Relaxed structures: I4/mcm Ba3SiO5(112) on Pca21 ZrO2(110)

1 cell of Ba3SiO5(112) on 2 of ZrO2(110), with [11-1] along [1-10]; the film is strained by −0.8% and −3.9% in the plane and +1.6% along its normal. The learned potential PET-MAD placed the film on the substrate, for up to three pairs of terminations. DFT then relaxed up to 6 Å on each side of the interface, with the rest of the substrate held and the rest of the film rigid, and the same atoms of each slab alone.

The interface (30 Ba, 130 O, 10 Si and 40 Zr atoms), relaxed in r2SCAN+rVV10:
210
Lattice="0 7.3101 0 -10.1708 0 0 0 0 50.4" pbc="T T F"
O -8.956 3.359 6.519
O -3.87 3.359 6.519
O -6.729 0.464 6.551
O -1.644 0.464 6.551
O -6.319 3.262 6.726
O -1.233 3.262 6.726
Zr -5.152 1.582 7
Zr -0.067 1.582 7
Zr -10.133 4.946 6.968
Zr -5.048 4.946 6.968
O -9.315 6.869 7.061
O -4.23 6.869 7.061
O -6.858 5.369 7.881
O -1.773 5.369 7.881
Zr -7.617 3.383 8.304
Zr -2.532 3.383 8.304
Zr -7.601 7.21 8.316
Zr -2.515 7.21 8.316
O -8.891 1.692 8.629
O -3.805 1.692 8.629
O -6.326 1.618 8.749
O -1.24 1.618 8.749
O -9.399 4.556 8.741
O -4.314 4.556 8.741
O -8.907 6.861 10.122
O -3.821 6.861 10.122
O -6.909 3.972 10.17
O -1.823 3.972 10.17
O -6.36 6.755 10.285
O -1.275 6.755 10.285
Zr -10.14 1.262 10.436
Zr -5.055 1.262 10.436
Zr -5.103 5.088 10.58
Zr -0.018 5.088 10.58
O -9.458 3.098 11.036
O -4.373 3.098 11.036
O -6.919 1.59 11.487
O -1.833 1.59 11.487
Zr -7.62 6.93 11.999
Zr -2.534 6.93 11.999
Zr -7.62 3.395 12.124
Zr -2.534 3.395 12.124
O -9.462 0.697 12.346
O -4.376 0.697 12.346
O -8.899 5.247 12.251
O -3.814 5.247 12.251
O -6.357 5.114 12.378
O -1.271 5.114 12.378
O -6.919 0.184 13.829
O -1.833 0.184 13.829
O -8.899 3.077 13.796
O -3.814 3.077 13.796
O -6.357 2.944 13.924
O -1.271 2.944 13.924
Zr -10.163 4.796 14.05
Zr -5.077 4.796 14.05
Zr -10.163 1.261 14.175
Zr -5.077 1.261 14.175
O -9.462 6.601 14.687
O -4.376 6.601 14.687
O -6.919 5.098 15.139
O -1.833 5.098 15.139
Zr -7.62 3.129 15.651
Zr -2.534 3.129 15.651
Zr -7.62 6.904 15.776
Zr -2.534 6.904 15.776
O -8.899 1.446 15.903
O -3.814 1.446 15.903
O -6.357 1.312 16.031
O -1.271 1.312 16.031
O -9.462 4.205 15.998
O -4.376 4.205 15.998
O -8.899 6.585 17.448
O -3.814 6.585 17.448
O -6.919 3.693 17.481
O -1.833 3.693 17.481
O -6.357 6.452 17.576
O -1.271 6.452 17.576
Zr -10.163 0.994 17.702
Zr -5.077 0.994 17.702
Zr -10.163 4.769 17.827
Zr -5.077 4.769 17.827
O -9.462 2.799 18.339
O -4.376 2.799 18.339
O -6.927 1.292 18.773
O -1.84 1.288 18.797
Zr -7.628 6.624 19.278
Zr -2.548 6.622 19.294
Zr -7.6 3.131 19.378
Zr -2.533 3.122 19.38
O -3.814 4.948 19.564
O -8.907 4.959 19.556
O -9.478 0.392 19.67
O -4.387 0.392 19.664
O -6.353 4.837 19.694
O -1.275 4.826 19.704
O -8.909 2.791 21.035
O -6.349 2.672 21.122
O -3.812 2.744 21.063
O -6.888 7.14 21.108
O -1.28 2.684 21.152
O -1.841 7.095 21.15
Zr -0.016 4.471 21.44
Zr -5.129 0.957 21.5
Zr -0.076 0.955 21.509
Zr -5.085 4.486 21.51
O -9.509 6.289 22.042
O -4.385 6.313 22.063
O -6.828 4.783 22.635
Zr -7.702 2.803 22.722
Zr -2.627 2.766 22.764
O -1.689 4.762 22.786
Zr -7.734 6.703 22.972
O -8.934 1.156 23.05
Zr -2.619 6.73 23.085
O -3.873 1.135 23.163
O -6.489 1.125 23.27
O -1.399 1.077 23.301
O -9.299 3.881 23.3
O -4.21 3.866 23.312
O -7.79 6.521 24.987
O -2.807 6.33 25.143
Ba -0.378 5.05 25.263
Ba -5.355 0.397 25.449
Ba -8.491 2.142 26.304
Ba -3.396 3.301 26.428
Si -8.126 6.279 26.599
O -0.709 3.02 26.731
O -5.764 2.478 26.775
O -8.299 4.69 26.812
Si -2.987 6.521 26.816
O -9.506 7.047 26.895
O -3.188 0.779 27.143
O -4.315 5.682 27.237
O -6.938 6.884 27.473
O -1.763 5.851 27.598
Ba -6.268 4.492 28.562
Ba -0.849 0.996 28.683
Ba -10.11 4.513 28.805
Ba -5.543 1.03 29.005
O -8.242 2.292 29.078
O -4.419 3.283 30.032
O -1.78 3.267 30.087
Ba -3.128 5.685 30.098
O -3.118 0.96 30.368
O -5.697 6.193 30.64
O -0.546 6.238 30.647
Si -8.23 2.55 30.698
Si -3.112 2.56 30.681
O -8.206 4.147 31.01
Ba -8.215 6.675 31.206
O -9.537 1.854 31.38
O -6.912 1.859 31.394
O -3.136 2.702 32.303
Ba -1.293 0.538 32.614
Ba -4.972 0.551 32.613
Ba -5.694 4.203 32.616
Ba -0.578 4.197 32.612
O -3.131 5.693 32.927
O -9.527 6.537 33.837
O -6.901 6.544 33.851
Ba -8.222 1.721 34.022
O -8.234 4.249 34.217
O -5.676 2.204 34.541
O -0.589 2.201 34.543
Si -8.218 5.844 34.521
Si -3.136 5.873 34.558
O -3.121 0.158 34.859
Ba -3.13 2.686 35.056
O -4.452 5.175 35.229
O -1.827 5.18 35.243
O -8.221 6.023 36.152
Ba -5.663 0.207 36.462
Ba -0.608 0.214 36.465
Ba -10.057 3.872 36.463
Ba -6.378 3.858 36.463
O -8.217 1.704 36.776
O -4.442 2.547 37.686
O -1.815 2.554 37.7
Ba -3.137 5.041 37.871
O -3.148 0.26 38.066
Si -8.221 1.884 38.407
Si -3.132 1.855 38.37
O -5.674 5.521 38.392
O -0.59 5.524 38.391
O -8.236 3.484 38.688
Ba -8.212 6.034 38.843
O -9.526 1.192 39.106
O -6.904 1.206 39.101
O -3.119 2.034 40.013
Ba -5.683 3.547 40.223
Ba -1.305 7.169 40.239
Ba -0.535 3.509 40.308
Ba -5.01 7.198 40.425
O -3.223 5.124 40.534
O -9.576 5.743 41.349
O -6.97 5.804 41.275
Ba -8.188 1.008 41.829
O -8.131 3.533 41.925
Si -8.235 5.147 42.068
Si -3.131 5.137 42.178
O -5.717 1.724 42.417
O -0.517 1.14 42.454
O -1.79 4.34 42.65
O -3.018 6.703 42.608
Ba -3.013 1.959 42.775
O -4.412 4.367 42.794
O -8.237 5.578 43.634
Ba -0.572 6.355 43.747
Ba -6.347 3.523 43.901

The strained slab of I4/mcm Ba3SiO5(112) alone (30 Ba, 50 O and 10 Si atoms), relaxed in r2SCAN+rVV10:
90
Lattice="0 7.3101 0 -10.1708 0 0 0 0 32" pbc="T T F"
Ba -4.995 0.877 6.641
Ba -0.644 5.397 6.809
O -3.157 6.124 6.915
O -6.956 0.044 7.747
Ba -8.348 2.448 7.771
O -9.581 0.081 7.896
O -8.368 5.024 7.93
O -5.641 2.675 8.121
O -0.683 3.286 8.062
Si -8.239 6.587 8.366
Si -3.146 6.562 8.483
O -3.247 0.866 8.608
Ba -3.184 3.392 8.741
O -1.797 5.974 9.191
O -4.401 5.913 9.292
O -8.15 6.598 10.008
Ba -6.368 4.517 10.114
Ba -0.655 0.888 10.233
Ba -5.697 0.858 10.316
Ba -10.061 4.545 10.303
O -8.249 2.372 10.524
O -4.47 3.18 11.426
O -1.851 3.186 11.417
Ba -3.161 5.661 11.71
O -3.149 0.899 11.857
Si -3.158 2.498 12.123
Si -8.235 2.56 12.165
O -5.709 6.153 12.18
O -0.591 6.203 12.155
O -8.221 4.153 12.468
Ba -8.23 6.681 12.664
O -9.552 1.859 12.838
O -6.927 1.865 12.851
O -3.151 2.708 13.761
Ba -1.308 0.543 14.072
Ba -4.987 0.557 14.071
Ba -5.709 4.209 14.073
Ba -0.593 4.202 14.07
O -3.146 5.699 14.384
O -9.542 6.542 15.295
O -6.916 6.549 15.308
Ba -8.237 1.726 15.479
O -8.249 4.255 15.675
O -5.691 2.209 15.999
O -0.604 2.207 16.001
Si -8.232 5.85 15.979
Si -3.151 5.879 16.015
O -3.135 0.163 16.317
Ba -3.144 2.691 16.513
O -4.467 5.18 16.687
O -1.842 5.186 16.701
O -8.236 6.029 17.61
Ba -5.678 0.213 17.919
Ba -0.623 0.219 17.923
Ba -10.072 3.877 17.92
Ba -6.393 3.864 17.921
O -8.232 1.709 18.234
O -4.457 2.553 19.144
O -1.83 2.56 19.157
Ba -3.151 5.047 19.328
O -3.163 0.266 19.524
Si -3.147 1.86 19.828
O -5.689 5.527 19.85
O -0.605 5.53 19.848
Si -8.236 1.889 19.864
O -8.251 3.49 20.146
Ba -8.226 6.04 20.301
O -9.541 1.198 20.564
O -6.919 1.212 20.558
O -3.134 2.039 21.471
Ba -5.697 3.553 21.681
Ba -1.32 7.174 21.697
Ba -0.549 3.514 21.765
Ba -5.025 7.204 21.883
O -3.238 5.13 21.992
O -6.985 5.81 22.732
O -9.591 5.749 22.807
Ba -8.203 1.014 23.286
O -8.146 3.539 23.383
Si -8.25 5.153 23.526
Si -3.145 5.143 23.636
O -0.532 1.145 23.912
O -5.732 1.73 23.875
O -1.805 4.346 24.108
O -3.033 6.708 24.066
Ba -3.028 1.965 24.233
O -4.427 4.372 24.252
O -8.252 5.584 25.092
Ba -0.587 6.361 25.205
Ba -6.362 3.529 25.359

The interface (30 Ba, 130 O, 10 Si and 40 Zr atoms), relaxed in r2SCAN+rVV10:
210
Lattice="0 7.3101 0 -10.1708 0 0 0 0 51.2" pbc="T T F"
O -7.349 5.507 6.572
O -2.263 5.507 6.572
Zr -7.817 3.627 7.339
Zr -2.732 3.627 7.339
O -6.318 1.583 7.442
O -1.233 1.583 7.442
O -8.8 1.667 7.46
O -3.714 1.667 7.46
Zr -7.548 7.285 7.504
Zr -2.463 7.285 7.504
O -9.598 4.38 7.603
O -4.513 4.38 7.603
O -7.006 4.057 9.043
O -1.921 4.057 9.043
O -8.927 6.842 8.96
O -3.842 6.842 8.96
Zr -10.154 1.344 9.078
Zr -5.069 1.344 9.078
O -6.351 6.774 9.136
O -1.265 6.774 9.136
Zr -10.163 5.056 9.398
Zr -5.078 5.056 9.398
O -9.506 3.089 9.922
O -4.421 3.089 9.922
O -6.958 1.618 10.287
O -1.873 1.618 10.287
Zr -7.651 6.98 10.875
Zr -2.566 6.98 10.875
Zr -7.636 3.383 11.004
Zr -2.551 3.383 11.004
O -8.896 5.254 11.112
O -3.811 5.254 11.112
O -9.47 0.701 11.181
O -4.384 0.701 11.181
O -6.359 5.104 11.227
O -1.274 5.104 11.227
O -8.899 3.077 12.643
O -3.814 3.077 12.643
O -6.919 0.184 12.676
O -1.833 0.184 12.676
O -6.357 2.944 12.771
O -1.271 2.944 12.771
Zr -10.163 4.796 12.898
Zr -5.077 4.796 12.898
Zr -10.163 1.261 13.023
Zr -5.077 1.261 13.023
O -9.462 6.601 13.535
O -4.376 6.601 13.535
O -6.919 5.098 13.987
O -1.833 5.098 13.987
Zr -7.62 3.129 14.499
Zr -2.534 3.129 14.499
Zr -7.62 6.904 14.624
Zr -2.534 6.904 14.624
O -8.899 1.446 14.75
O -3.814 1.446 14.75
O -9.462 4.205 14.845
O -4.376 4.205 14.845
O -6.357 1.312 14.878
O -1.271 1.312 14.878
O -6.919 3.693 16.328
O -1.833 3.693 16.328
O -8.899 6.585 16.296
O -3.814 6.585 16.296
O -6.357 6.452 16.423
O -1.271 6.452 16.423
Zr -10.163 0.994 16.55
Zr -5.077 0.994 16.55
Zr -10.163 4.769 16.675
Zr -5.077 4.769 16.675
O -9.462 2.799 17.187
O -4.376 2.799 17.187
O -6.919 1.297 17.639
O -1.833 1.297 17.639
Zr -7.62 6.637 18.151
Zr -2.534 6.637 18.151
Zr -7.62 3.102 18.276
Zr -2.534 3.102 18.276
O -8.899 4.954 18.402
O -3.814 4.954 18.402
O -9.462 0.403 18.497
O -4.376 0.403 18.497
O -6.357 4.821 18.53
O -1.271 4.821 18.53
O -8.891 2.738 19.941
O -3.817 2.794 19.918
O -6.931 7.209 19.988
O -1.845 7.202 19.99
O -6.348 2.646 20.077
O -1.266 2.659 20.066
Zr -10.133 4.469 20.188
Zr -5.096 4.5 20.177
Zr -10.156 0.944 20.345
Zr -5.099 0.973 20.297
O -9.481 6.293 20.846
O -4.405 6.305 20.814
O -6.976 4.783 21.202
O -1.701 4.827 21.457
Zr -2.558 2.806 21.758
Zr -7.586 2.878 21.885
Zr -7.597 6.585 21.942
O -3.832 1.165 22.003
Zr -2.624 6.639 21.973
O -9.466 3.782 22.139
O -4.32 3.962 22.101
O -1.272 1.021 22.21
O -8.893 1.129 22.176
O -6.373 1.066 22.213
O -6.382 6.142 23.526
O -1.96 3.259 23.608
Zr -0.415 4.544 23.632
O -8.999 6.166 23.55
O -3.898 6.368 23.617
O -6.896 3.507 23.654
O -1.389 6.352 23.737
Zr -10.138 0.412 23.785
Zr -5.156 0.628 23.81
Zr -5.08 4.45 23.909
O -4.554 2.483 24.547
O -10.012 3.9 25.328
O -5.933 0.305 25.727
Ba -2.15 2 25.839
Ba -7.82 5.454 25.82
O -10.088 0.23 25.858
O -5.05 5.147 25.957
Si -4.947 6.667 26.674
O -3.533 0.089 26.771
Ba -5.409 2.608 27.109
Si -10.165 0.046 27.54
O -7.661 3.535 27.723
O -2.816 3.273 27.751
Ba -0.057 4.003 27.907
O -0.195 1.527 28.14
O -8.778 6.66 28.051
O -1.17 6.428 28.183
O -5.557 6.582 28.181
Ba -3.306 5.255 29.134
Ba -7.936 1.547 29.544
Ba -2.558 1.531 29.576
Ba -7.056 5.113 29.573
O -5.257 2.819 29.829
O -9.044 3.817 30.739
O -1.496 3.817 30.735
Ba -0.18 6.277 30.869
O -0.167 1.509 31.149
Si -5.239 3.12 31.435
Si -0.185 3.117 31.406
O -7.778 6.806 31.414
O -2.743 6.764 31.357
O -5.233 4.718 31.743
Ba -5.242 7.245 31.939
O -6.564 2.424 32.113
O -3.939 2.43 32.126
O -0.163 3.273 33.036
Ba -8.491 1.108 33.346
Ba -1.999 1.122 33.346
Ba -7.776 4.767 33.345
Ba -2.721 4.774 33.348
O -0.158 6.263 33.659
O -6.554 7.107 34.57
O -3.928 7.114 34.583
Ba -5.249 2.291 34.754
O -5.261 4.82 34.95
O -7.787 2.771 35.276
O -2.703 2.774 35.274
Si -5.245 6.415 35.254
Si -0.163 6.444 35.29
O -0.148 0.728 35.592
Ba -0.157 3.256 35.788
O -1.479 5.745 35.962
O -9.025 5.75 35.975
O -5.248 6.593 36.885
Ba -7.806 0.784 37.198
Ba -2.69 0.778 37.194
Ba -7.084 4.442 37.195
Ba -3.405 4.429 37.196
O -5.244 2.274 37.508
O -9.013 3.124 38.432
O -1.469 3.118 38.419
Ba -0.164 5.612 38.603
O -0.175 0.83 38.799
Si -0.159 2.425 39.103
Si -5.248 2.454 39.139
O -7.788 6.095 39.123
O -2.701 6.092 39.125
O -5.263 4.055 39.421
Ba -5.239 6.604 39.576
O -6.553 1.762 39.838
O -3.931 1.776 39.833
O -0.146 2.604 40.745
Ba -8.503 0.429 40.971
Ba -7.732 4.079 41.04
Ba -2.71 4.118 40.956
Ba -2.037 0.458 41.158
O -0.25 5.695 41.267
O -3.998 6.375 42.007
O -6.603 6.314 42.082
Ba -5.215 1.579 42.561
O -5.158 4.104 42.658
Si -5.263 5.718 42.8
Si -0.158 5.708 42.911
O -2.744 2.295 43.149
O -7.715 1.71 43.187
O -0.045 7.273 43.341
O -8.988 4.91 43.382
Ba -0.04 2.53 43.508
O -1.439 4.937 43.527
O -5.264 6.148 44.367
Ba -7.77 6.926 44.48
Ba -3.374 4.093 44.634
